Relaxed structures from a DFT study of H2O2 adsorbed on bare rutile TiO2(110)

They can include metastable forms and reference structures, such as a clean host or a free molecule. Learned potentials proposed many of the starting structures, and made any amorphous part.

A slab (H14O80Ti36), relaxed in r2SCAN+rVV10 with the first 54 atoms held:
130
Lattice="10.9719 0 0 3.3121 10.4601 0 0 0 27" pbc="T T F"
H 0.693 0.504 5
H 3.074 2.247 5
H 5.455 3.991 5
H 7.835 5.734 5
H 10.216 7.477 5
H 12.597 9.221 5
H 6.201 1.511 5.433
O 2.484 1.582 5.391
O 4.865 3.325 5.391
H 8.581 3.255 5.433
H 10.962 4.998 5.433
O 7.245 5.068 5.391
H 2.371 6.741 5.433
O 9.626 6.812 5.391
H 4.751 8.485 5.433
O 12.007 8.555 5.391
H 7.132 10.228 5.433
O 3.415 10.299 5.391
O 6.676 0.872 6.001
O 9.057 2.615 6.001
O 11.438 4.358 6.001
O 2.846 6.102 6.001
O 5.227 7.845 6.001
O 7.608 9.588 6.001
Ti 0 0 7.27
Ti 5.486 0 7.27
O 9.032 0.152 7.27
O 4.321 1.591 7.27
Ti 2.381 1.743 7.27
Ti 7.867 1.743 7.27
O 11.413 1.895 7.27
O 6.701 3.335 7.27
Ti 4.761 3.487 7.27
Ti 10.247 3.487 7.27
O 2.821 3.639 7.27
O 9.082 5.078 7.27
Ti 1.656 5.23 7.27
Ti 7.142 5.23 7.27
O 5.202 5.382 7.27
O 11.463 6.821 7.27
Ti 4.037 6.973 7.27
Ti 9.523 6.973 7.27
O 7.583 7.125 7.27
O 2.871 8.565 7.27
Ti 6.417 8.717 7.27
Ti 11.903 8.717 7.27
O 9.963 8.869 7.27
O 5.252 10.308 7.27
O 6.676 0.872 8.538
O 9.057 2.615 8.538
O 11.438 4.358 8.538
O 2.846 6.102 8.538
O 5.227 7.845 8.538
O 7.608 9.588 8.538
O 2.397 1.718 9.308
O 4.786 3.469 9.303
O 7.167 5.211 9.308
O 9.546 6.953 9.303
O 11.936 8.703 9.305
O 3.34 10.445 9.311
Ti 10.764 7.816 10.448
O 8.642 0.693 10.549
Ti 1.22 0.818 10.506
Ti 3.598 2.567 10.454
O 2.434 4.181 10.538
Ti 5.987 4.317 10.466
O 4.813 5.915 10.535
Ti 8.376 6.062 10.468
O 7.199 7.661 10.534
O 9.581 9.409 10.534
Ti 13.155 9.562 10.494
O 4.741 1.025 10.567
O 11.023 2.437 10.553
O 7.121 2.769 10.566
O 9.505 4.514 10.567
O 11.885 6.256 10.566
O 3.295 7.997 10.572
O 5.678 9.741 10.581
Ti 6.71 0.839 10.681
Ti 9.091 2.579 10.683
Ti 11.472 4.322 10.681
Ti 2.877 6.067 10.674
Ti 5.265 7.801 10.68
Ti 7.646 9.55 10.669
O 2.397 1.771 11.836
O 4.775 3.486 11.845
O 7.156 5.222 11.847
O 9.534 6.968 11.844
O 11.902 8.708 11.835
O 3.317 10.452 11.85
O 6.701 0.843 12.532
O 9.077 2.597 12.531
O 11.469 4.333 12.532
O 2.884 6.066 12.53
O 5.276 7.768 12.519
O 7.669 9.535 12.518
Ti 2.405 1.702 13.635
Ti 4.772 3.471 13.637
Ti 7.166 5.205 13.641
Ti 9.545 6.955 13.636
Ti 11.92 8.693 13.626
Ti 3.33 10.439 13.718
O 5.304 10.32 13.756
O 4.324 1.615 13.943
O 11.449 6.832 13.948
O 2.843 8.55 13.891
O 9.075 0.083 13.951
Ti 7.887 1.728 14.011
O 11.47 1.829 13.952
O 6.696 3.356 13.963
Ti 10.268 3.467 14.005
O 2.885 3.586 13.979
O 9.075 5.095 13.962
Ti 1.679 5.197 14.01
O 5.262 5.333 13.999
Ti 4.052 6.935 13.99
O 7.625 7.06 13.989
Ti 6.465 8.699 13.968
O 10.008 8.801 13.982
Ti 8.83 10.442 14.006
O 6.701 0.851 15.077
O 9.096 2.579 15.079
O 11.463 4.327 15.079
O 2.866 6.095 15.073
O 5.169 7.954 15.076
O 7.605 9.584 15.059
H 4.296 9.234 15.798
O 3.724 10.06 15.853
O 1.351 0.557 16.413
H 0.725 1.141 16.867

A slab (H14O80Ti36), relaxed in r2SCAN+rVV10 with the first 54 atoms held:
130
Lattice="10.9719 0 0 3.3121 10.4601 0 0 0 27" pbc="T T F"
H 0.693 0.504 5
H 3.074 2.247 5
H 5.455 3.991 5
H 7.835 5.734 5
H 10.216 7.477 5
H 12.597 9.221 5
H 6.201 1.511 5.433
O 2.484 1.582 5.391
O 4.865 3.325 5.391
H 8.581 3.255 5.433
H 10.962 4.998 5.433
O 7.245 5.068 5.391
H 2.371 6.741 5.433
O 9.626 6.812 5.391
H 4.751 8.485 5.433
O 12.007 8.555 5.391
H 7.132 10.228 5.433
O 3.415 10.299 5.391
O 6.676 0.872 6.001
O 9.057 2.615 6.001
O 11.438 4.358 6.001
O 2.846 6.102 6.001
O 5.227 7.845 6.001
O 7.608 9.588 6.001
Ti 0 0 7.27
Ti 5.486 0 7.27
O 9.032 0.152 7.27
O 4.321 1.591 7.27
Ti 2.381 1.743 7.27
Ti 7.867 1.743 7.27
O 11.413 1.895 7.27
O 6.701 3.335 7.27
Ti 4.761 3.487 7.27
Ti 10.247 3.487 7.27
O 2.821 3.639 7.27
O 9.082 5.078 7.27
Ti 1.656 5.23 7.27
Ti 7.142 5.23 7.27
O 5.202 5.382 7.27
O 11.463 6.821 7.27
Ti 4.037 6.973 7.27
Ti 9.523 6.973 7.27
O 7.583 7.125 7.27
O 2.871 8.565 7.27
Ti 6.417 8.717 7.27
Ti 11.903 8.717 7.27
O 9.963 8.869 7.27
O 5.252 10.308 7.27
O 6.676 0.872 8.538
O 9.057 2.615 8.538
O 11.438 4.358 8.538
O 2.846 6.102 8.538
O 5.227 7.845 8.538
O 7.608 9.588 8.538
O 2.411 1.719 9.305
O 4.794 3.467 9.303
O 7.179 5.22 9.312
O 9.537 6.946 9.312
O 11.927 8.691 9.304
O 3.342 10.435 9.305
O 8.641 0.68 10.518
Ti 1.238 0.823 10.466
O 11.032 2.425 10.515
Ti 3.626 2.585 10.455
O 2.446 4.178 10.518
Ti 6.015 4.341 10.476
O 4.805 5.921 10.538
Ti 8.383 6.05 10.531
Ti 10.727 7.791 10.477
O 9.579 9.418 10.539
Ti 13.122 9.539 10.454
O 4.748 1.027 10.572
Ti 9.096 2.56 10.646
O 7.131 2.768 10.568
Ti 11.488 4.312 10.646
O 9.509 4.506 10.587
O 11.884 6.248 10.568
O 7.193 7.668 10.555
O 3.291 7.994 10.572
O 5.677 9.739 10.57
Ti 6.705 0.842 10.678
Ti 2.876 6.073 10.677
Ti 5.266 7.803 10.684
Ti 7.646 9.546 10.684
O 2.4 1.735 11.845
O 4.765 3.483 11.845
O 7.108 5.233 11.841
O 9.544 7.016 11.841
O 11.919 8.722 11.845
O 3.328 10.449 11.845
O 6.728 0.849 12.537
O 9.119 2.493 12.496
O 11.546 4.27 12.496
O 2.863 6.054 12.537
O 5.25 7.811 12.533
O 7.643 9.564 12.533
O 9.123 5.033 13.523
Ti 2.434 1.698 13.636
Ti 4.777 3.491 13.636
Ti 11.907 8.712 13.636
Ti 3.352 10.404 13.636
Ti 7.22 5.178 13.692
Ti 9.56 6.896 13.694
O 4.324 1.605 13.948
O 6.687 3.334 13.941
Ti 10.319 3.401 13.859
O 11.48 6.844 13.942
O 7.653 7.041 13.947
O 2.87 8.574 13.948
O 9.105 0.099 14.009
Ti 7.885 1.703 14.001
O 11.475 1.823 13.983
O 2.862 3.562 14.01
Ti 1.701 5.21 14
O 5.255 5.313 13.967
Ti 4.077 6.943 14.011
Ti 6.461 8.67 14.011
O 10.024 8.806 13.966
O 5.257 10.314 13.957
Ti 8.826 10.423 14.011
O 9.043 2.744 15.038
O 11.33 4.42 15.038
O 6.713 0.853 15.077
O 2.865 6.069 15.077
O 5.259 7.816 15.075
O 7.638 9.557 15.075
H 8.539 4.187 15.784
H 10.123 5.345 15.775
O 8.167 5.12 15.867
O 9.345 5.983 15.861

A slab (H14O80Ti36), relaxed in r2SCAN+rVV10 with the first 54 atoms held:
130
Lattice="10.9719 0 0 3.3121 10.4601 0 0 0 27" pbc="T T F"
H 0.693 0.504 5
H 3.074 2.247 5
H 5.455 3.991 5
H 7.835 5.734 5
H 10.216 7.477 5
H 12.597 9.221 5
H 6.201 1.511 5.433
O 2.484 1.582 5.391
O 4.865 3.325 5.391
H 8.581 3.255 5.433
H 10.962 4.998 5.433
O 7.245 5.068 5.391
H 2.371 6.741 5.433
O 9.626 6.812 5.391
H 4.751 8.485 5.433
O 12.007 8.555 5.391
H 7.132 10.228 5.433
O 3.415 10.299 5.391
O 6.676 0.872 6.001
O 9.057 2.615 6.001
O 11.438 4.358 6.001
O 2.846 6.102 6.001
O 5.227 7.845 6.001
O 7.608 9.588 6.001
Ti 0 0 7.27
Ti 5.486 0 7.27
O 9.032 0.152 7.27
O 4.321 1.591 7.27
Ti 2.381 1.743 7.27
Ti 7.867 1.743 7.27
O 11.413 1.895 7.27
O 6.701 3.335 7.27
Ti 4.761 3.487 7.27
Ti 10.247 3.487 7.27
O 2.821 3.639 7.27
O 9.082 5.078 7.27
Ti 1.656 5.23 7.27
Ti 7.142 5.23 7.27
O 5.202 5.382 7.27
O 11.463 6.821 7.27
Ti 4.037 6.973 7.27
Ti 9.523 6.973 7.27
O 7.583 7.125 7.27
O 2.871 8.565 7.27
Ti 6.417 8.717 7.27
Ti 11.903 8.717 7.27
O 9.963 8.869 7.27
O 5.252 10.308 7.27
O 6.676 0.872 8.538
O 9.057 2.615 8.538
O 11.438 4.358 8.538
O 2.846 6.102 8.538
O 5.227 7.845 8.538
O 7.608 9.588 8.538
O 2.388 1.731 9.309
O 4.777 3.482 9.304
O 7.157 5.225 9.308
O 9.536 6.967 9.304
O 11.926 8.717 9.306
O 3.333 10.455 9.312
Ti 10.755 7.828 10.448
Ti 1.202 0.843 10.505
O 4.742 1.031 10.55
Ti 3.588 2.582 10.454
O 7.112 2.776 10.546
Ti 5.977 4.331 10.466
O 9.497 4.523 10.546
Ti 8.361 6.083 10.468
O 11.883 6.266 10.545
Ti 13.14 9.582 10.493
O 8.639 0.699 10.561
O 11.022 2.444 10.571
O 2.429 4.182 10.557
O 4.81 5.926 10.556
O 7.193 7.671 10.557
O 3.29 8.002 10.561
O 9.573 9.414 10.556
O 5.671 9.746 10.565
Ti 6.698 0.848 10.675
Ti 9.072 2.602 10.681
Ti 11.458 4.344 10.67
Ti 2.872 6.082 10.681
Ti 5.248 7.827 10.684
Ti 7.628 9.571 10.681
O 2.429 1.729 11.837
O 4.782 3.478 11.846
O 7.156 5.223 11.848
O 9.538 6.963 11.845
O 11.911 8.697 11.836
O 3.324 10.443 11.851
O 6.684 0.878 12.53
O 9.028 2.645 12.519
O 11.435 4.392 12.518
O 2.857 6.094 12.532
O 5.246 7.83 12.532
O 7.623 9.586 12.533
Ti 2.372 1.749 13.637
Ti 4.772 3.471 13.638
Ti 7.148 5.23 13.642
Ti 9.535 6.97 13.636
Ti 11.909 8.709 13.626
Ti 3.321 10.452 13.717
O 11.464 1.907 13.765
O 9.036 0.096 13.9
O 2.844 8.593 13.945
O 5.231 10.349 13.945
Ti 5.486 0 14.011
O 4.315 1.635 13.972
Ti 7.859 1.738 13.991
O 6.697 3.373 13.993
Ti 10.268 3.506 13.97
O 2.87 3.602 13.952
O 9.057 5.105 13.984
Ti 1.673 5.234 14.006
O 5.245 5.338 13.971
O 11.436 6.851 13.975
Ti 4.052 6.965 14.012
O 7.622 7.081 13.97
Ti 6.429 8.711 14.005
O 9.995 8.82 13.956
O 6.699 0.863 15.073
O 9.167 2.496 15.077
O 11.455 4.328 15.059
O 2.857 6.102 15.078
O 5.226 7.864 15.08
O 7.608 9.592 15.08
H 10.131 1.269 15.807
O 10.746 0.475 15.859
O 0.973 1.082 16.412
H 1.337 0.313 16.876

A slab (H14O80Ti36), relaxed in r2SCAN+rVV10 with the first 54 atoms held:
130
Lattice="10.9719 0 0 3.3121 10.4601 0 0 0 27" pbc="T T F"
H 0.693 0.504 5
H 3.074 2.247 5
H 5.455 3.991 5
H 7.835 5.734 5
H 10.216 7.477 5
H 12.597 9.221 5
H 6.201 1.511 5.433
O 2.484 1.582 5.391
O 4.865 3.325 5.391
H 8.581 3.255 5.433
H 10.962 4.998 5.433
O 7.245 5.068 5.391
H 2.371 6.741 5.433
O 9.626 6.812 5.391
H 4.751 8.485 5.433
O 12.007 8.555 5.391
H 7.132 10.228 5.433
O 3.415 10.299 5.391
O 6.676 0.872 6.001
O 9.057 2.615 6.001
O 11.438 4.358 6.001
O 2.846 6.102 6.001
O 5.227 7.845 6.001
O 7.608 9.588 6.001
Ti 0 0 7.27
Ti 5.486 0 7.27
O 9.032 0.152 7.27
O 4.321 1.591 7.27
Ti 2.381 1.743 7.27
Ti 7.867 1.743 7.27
O 11.413 1.895 7.27
O 6.701 3.335 7.27
Ti 4.761 3.487 7.27
Ti 10.247 3.487 7.27
O 2.821 3.639 7.27
O 9.082 5.078 7.27
Ti 1.656 5.23 7.27
Ti 7.142 5.23 7.27
O 5.202 5.382 7.27
O 11.463 6.821 7.27
Ti 4.037 6.973 7.27
Ti 9.523 6.973 7.27
O 7.583 7.125 7.27
O 2.871 8.565 7.27
Ti 6.417 8.717 7.27
Ti 11.903 8.717 7.27
O 9.963 8.869 7.27
O 5.252 10.308 7.27
O 6.676 0.872 8.538
O 9.057 2.615 8.538
O 11.438 4.358 8.538
O 2.846 6.102 8.538
O 5.227 7.845 8.538
O 7.608 9.588 8.538
O 2.396 1.722 9.306
O 4.786 3.473 9.303
O 7.165 5.215 9.309
O 9.544 6.957 9.305
O 11.933 8.707 9.307
O 3.335 10.445 9.31
Ti 3.598 2.574 10.448
Ti 1.215 0.82 10.496
O 2.434 4.179 10.543
Ti 5.99 4.319 10.469
O 4.814 5.918 10.543
Ti 8.373 6.069 10.468
O 7.198 7.663 10.543
Ti 10.762 7.817 10.451
O 9.576 9.409 10.545
Ti 13.146 9.568 10.496
O 8.642 0.693 10.554
O 4.74 1.026 10.562
O 11.023 2.438 10.554
O 7.12 2.771 10.562
O 9.504 4.516 10.563
O 11.884 6.258 10.561
O 3.294 7.999 10.573
O 5.673 9.742 10.575
Ti 6.704 0.841 10.68
Ti 9.089 2.584 10.684
Ti 11.468 4.325 10.681
Ti 2.876 6.071 10.673
Ti 5.261 7.806 10.684
Ti 7.641 9.556 10.681
O 2.404 1.751 11.831
O 4.779 3.479 11.845
O 7.158 5.221 11.849
O 9.535 6.965 11.846
O 11.906 8.703 11.835
O 3.322 10.459 11.851
O 6.692 0.852 12.529
O 9.069 2.607 12.53
O 11.462 4.342 12.53
O 2.875 6.07 12.526
O 5.272 7.793 12.527
O 7.641 9.553 12.53
Ti 2.4 1.733 13.622
Ti 4.782 3.465 13.636
Ti 7.166 5.21 13.643
Ti 9.543 6.961 13.638
Ti 11.925 8.7 13.628
Ti 3.345 10.432 13.714
O 9.059 0.081 13.927
O 11.479 1.856 13.921
O 2.859 8.569 13.883
O 5.277 10.334 13.871
O 4.32 1.618 13.952
Ti 7.885 1.722 14.003
O 6.7 3.358 13.971
Ti 10.269 3.472 14.006
O 2.882 3.59 13.967
O 9.071 5.094 13.97
Ti 1.672 5.213 14.009
O 5.258 5.328 13.985
O 11.446 6.835 13.954
Ti 4.057 6.933 13.986
O 7.625 7.063 13.988
Ti 6.447 8.699 14.004
O 10.006 8.805 13.969
Ti 8.821 10.443 14.01
O 6.702 0.851 15.075
O 9.117 2.54 15.083
O 11.459 4.334 15.076
O 2.863 6.102 15.069
O 5.183 7.9 15.086
O 7.615 9.578 15.074
O 0.125 0.13 15.916
H 10.353 0.657 16.255
H 4.017 8.832 16.27
O 3.276 9.35 16.663
